Relaxed surfaces of NbPd6Au5 (Cmmm)

Miller indices refer to the conventional cell with roughly a = 4.1 Å, b = 12.3 Å, c = 7.9 Å. A slab's termination, or an adsorbate's site, needn't be the most stable one. Unless it was free, the lattice is the bulk crystal's, which may come from another functional.

A (010) slab (10 Au, 2 Nb and 12 Pd atoms), relaxed in RPBE:
24
Lattice="4.1228 0 0 0 7.9275 0 0 0 25.1153" pbc="T T F"
Au 0 0 7.3
Pd 2.061 1.921 7.523
Au 0 3.964 7.493
Pd 2.061 6.007 7.523
Nb 2.061 0 9.383
Pd 0 1.857 9.439
Pd 0 6.071 9.439
Au 2.061 3.964 9.499
Au 0 0 11.499
Pd 2.061 1.917 11.467
Au 0 3.964 11.531
Pd 2.061 6.01 11.467
Au 2.061 0 13.616
Pd 0 1.917 13.648
Au 2.061 3.964 13.585
Pd 0 6.01 13.648
Au 0 3.964 15.616
Nb 0 0 15.733
Pd 2.061 1.857 15.676
Pd 2.061 6.071 15.676
Pd 0 1.921 17.592
Au 2.061 3.964 17.622
Pd 0 6.007 17.592
Au 2.061 0 17.816

A (010) slab with CO added as an adsorbate (20 Au, 1 C, 4 Nb, 1 O and 24 Pd atoms), relaxed in RPBE with the first 32 atoms held:
50
Lattice="-8.2456 0 0 -4.1228 -7.9275 0 0 0 25.1153" pbc="T T F"
Au -4.123 0 6.05
Au 0 0 6.05
Au -8.246 -3.964 6.243
Au -4.123 -3.964 6.243
Pd -10.307 -6.007 6.273
Pd -6.184 -6.007 6.273
Pd -6.184 -1.921 6.273
Pd -2.061 -1.921 6.273
Nb -6.184 0 8.133
Nb -2.061 0 8.133
Pd -8.246 -6.071 8.189
Pd -4.123 -6.071 8.189
Au -6.184 -3.964 8.249
Au -2.061 -3.964 8.249
Pd -8.246 -1.857 8.189
Pd -4.123 -1.857 8.189
Pd -10.307 -6.01 10.217
Pd -6.184 -6.01 10.217
Pd -6.184 -1.917 10.217
Pd -2.061 -1.917 10.217
Au -4.123 0 10.249
Au 0 0 10.249
Au -8.246 -3.964 10.281
Au -4.123 -3.964 10.281
Au -6.184 -3.964 12.335
Au -2.061 -3.964 12.335
Pd -8.246 -6.01 12.398
Pd -4.123 -6.01 12.398
Pd -8.246 -1.917 12.398
Pd -4.123 -1.917 12.398
Au -6.184 0 12.366
Au -2.061 0 12.366
Pd -10.386 -6.062 14.434
Pd -6.108 -6.062 14.436
Au -8.248 -3.983 14.364
Au -4.126 -3.981 14.385
Pd -6.18 -1.869 14.418
Pd -2.073 -1.87 14.418
Nb -8.249 -0.044 14.439
Nb -8.249 -7.919 14.47
Pd -8.25 -6.013 16.306
Pd -8.252 -1.916 16.33
Pd -4.129 -1.916 16.34
Au -6.212 -3.928 16.392
Au -2.047 -3.929 16.392
Au -10.324 -7.923 16.524
Au -6.179 -7.925 16.525
Pd -4.132 -5.902 16.618
C -4.127 -5.763 18.55
O -4.103 -5.769 19.703

A (010) slab with CO added as an adsorbate (20 Au, 1 C, 4 Nb, 1 O and 24 Pd atoms), relaxed in RPBE with the first 32 atoms held:
50
Lattice="-8.2456 0 0 -4.1228 -7.9275 0 0 0 25.1153" pbc="T T F"
Au -4.123 0 6.05
Au 0 0 6.05
Au -8.246 -3.964 6.243
Au -4.123 -3.964 6.243
Pd -10.307 -6.007 6.273
Pd -6.184 -6.007 6.273
Pd -6.184 -1.921 6.273
Pd -2.061 -1.921 6.273
Nb -6.184 0 8.133
Nb -2.061 0 8.133
Pd -8.246 -6.071 8.189
Pd -4.123 -6.071 8.189
Au -6.184 -3.964 8.249
Au -2.061 -3.964 8.249
Pd -8.246 -1.857 8.189
Pd -4.123 -1.857 8.189
Pd -10.307 -6.01 10.217
Pd -6.184 -6.01 10.217
Pd -6.184 -1.917 10.217
Pd -2.061 -1.917 10.217
Au -4.123 0 10.249
Au 0 0 10.249
Au -8.246 -3.964 10.281
Au -4.123 -3.964 10.281
Au -6.184 -3.964 12.335
Au -2.061 -3.964 12.335
Pd -8.246 -6.01 12.398
Pd -4.123 -6.01 12.398
Pd -8.246 -1.917 12.398
Pd -4.123 -1.917 12.398
Au -6.184 0 12.366
Au -2.061 0 12.366
Pd -10.379 -6.052 14.436
Pd -6.149 -6.058 14.418
Au -8.217 -3.985 14.398
Au -4.131 -3.949 14.36
Pd -6.186 -1.876 14.428
Pd -2.063 -1.869 14.411
Nb -8.241 -0.058 14.432
Nb -8.254 -7.902 14.463
Pd -8.268 -6.047 16.325
Pd -4.121 -1.855 16.32
Au -2.06 -3.93 16.393
Pd -8.252 -1.938 16.353
Au -10.388 -7.904 16.541
Au -6.132 -7.923 16.526
Pd -4.148 -5.85 16.535
Au -6.189 -3.872 16.507
C -5.011 -4.949 18.098
O -5.12 -4.897 19.257

A (010) slab with CO2H added as an adsorbate (20 Au, 1 C, 1 H, 4 Nb, 2 O and 24 Pd atoms), relaxed in RPBE with the first 32 atoms held:
52
Lattice="-8.2456 0 0 -4.1228 -7.9275 0 0 0 25.1153" pbc="T T F"
Au -4.123 0 6.05
Au 0 0 6.05
Au -8.246 -3.964 6.243
Au -4.123 -3.964 6.243
Pd -10.307 -6.007 6.273
Pd -6.184 -6.007 6.273
Pd -6.184 -1.921 6.273
Pd -2.061 -1.921 6.273
Nb -6.184 0 8.133
Nb -2.061 0 8.133
Pd -8.246 -6.071 8.189
Pd -4.123 -6.071 8.189
Au -6.184 -3.964 8.249
Au -2.061 -3.964 8.249
Pd -8.246 -1.857 8.189
Pd -4.123 -1.857 8.189
Pd -10.307 -6.01 10.217
Pd -6.184 -6.01 10.217
Pd -6.184 -1.917 10.217
Pd -2.061 -1.917 10.217
Au -4.123 0 10.249
Au 0 0 10.249
Au -8.246 -3.964 10.281
Au -4.123 -3.964 10.281
Au -6.184 -3.964 12.335
Au -2.061 -3.964 12.335
Pd -8.246 -6.01 12.398
Pd -4.123 -6.01 12.398
Pd -8.246 -1.917 12.398
Pd -4.123 -1.917 12.398
Au -6.184 0 12.366
Au -2.061 0 12.366
Pd -10.304 -6.055 14.416
Pd -6.187 -6.055 14.416
Au -4.123 -3.954 14.355
Au -8.246 -3.929 14.389
Pd -6.238 -1.869 14.43
Pd -2.007 -1.87 14.43
Nb -8.245 -7.923 14.455
Nb -4.123 -7.897 14.471
Pd -8.245 -6.01 16.329
Pd -4.123 -1.913 16.302
Pd -4.123 -6.003 16.354
Au -6.164 -3.977 16.372
Au -2.081 -3.976 16.372
Au -10.309 -7.922 16.522
Au -6.183 -7.922 16.521
Pd -8.245 -1.948 16.59
H -4.117 -7.724 18.52
C -8.244 -1.686 18.608
O -8.246 -2.735 19.206
O -8.243 -0.486 19.222

A (010) slab with CO2H added as an adsorbate (20 Au, 1 C, 1 H, 4 Nb, 2 O and 24 Pd atoms), relaxed in RPBE with the first 32 atoms held:
52
Lattice="-8.2456 0 0 -4.1228 -7.9275 0 0 0 25.1153" pbc="T T F"
Au -4.123 0 6.05
Au 0 0 6.05
Au -8.246 -3.964 6.243
Au -4.123 -3.964 6.243
Pd -10.307 -6.007 6.273
Pd -6.184 -6.007 6.273
Pd -6.184 -1.921 6.273
Pd -2.061 -1.921 6.273
Nb -6.184 0 8.133
Nb -2.061 0 8.133
Pd -8.246 -6.071 8.189
Pd -4.123 -6.071 8.189
Au -6.184 -3.964 8.249
Au -2.061 -3.964 8.249
Pd -8.246 -1.857 8.189
Pd -4.123 -1.857 8.189
Pd -10.307 -6.01 10.217
Pd -6.184 -6.01 10.217
Pd -6.184 -1.917 10.217
Pd -2.061 -1.917 10.217
Au -4.123 0 10.249
Au 0 0 10.249
Au -8.246 -3.964 10.281
Au -4.123 -3.964 10.281
Au -6.184 -3.964 12.335
Au -2.061 -3.964 12.335
Pd -8.246 -6.01 12.398
Pd -4.123 -6.01 12.398
Pd -8.246 -1.917 12.398
Pd -4.123 -1.917 12.398
Au -6.184 0 12.366
Au -2.061 0 12.366
Pd -6.18 -6.053 14.4
Pd -10.3 -6.035 14.409
Au -8.293 -3.964 14.392
Au -4.091 -3.945 14.393
Pd -6.179 -1.875 14.417
Pd -2.061 -1.88 14.419
Nb -12.366 -7.927 14.465
Nb -4.123 -0.031 14.481
Pd -8.222 -6.045 16.324
Pd -4.115 -6.003 16.315
Pd -8.231 -1.907 16.337
Au -6.196 -3.973 16.363
Pd -4.121 -1.873 16.375
Au -10.318 -7.914 16.536
Au -6.15 -7.916 16.534
Au -10.229 -4.029 16.574
C -2.609 -3.599 18.519
O -3.504 -2.804 18.754
H -9.58 -4.848 19.171
O -10.248 -4.246 19.549
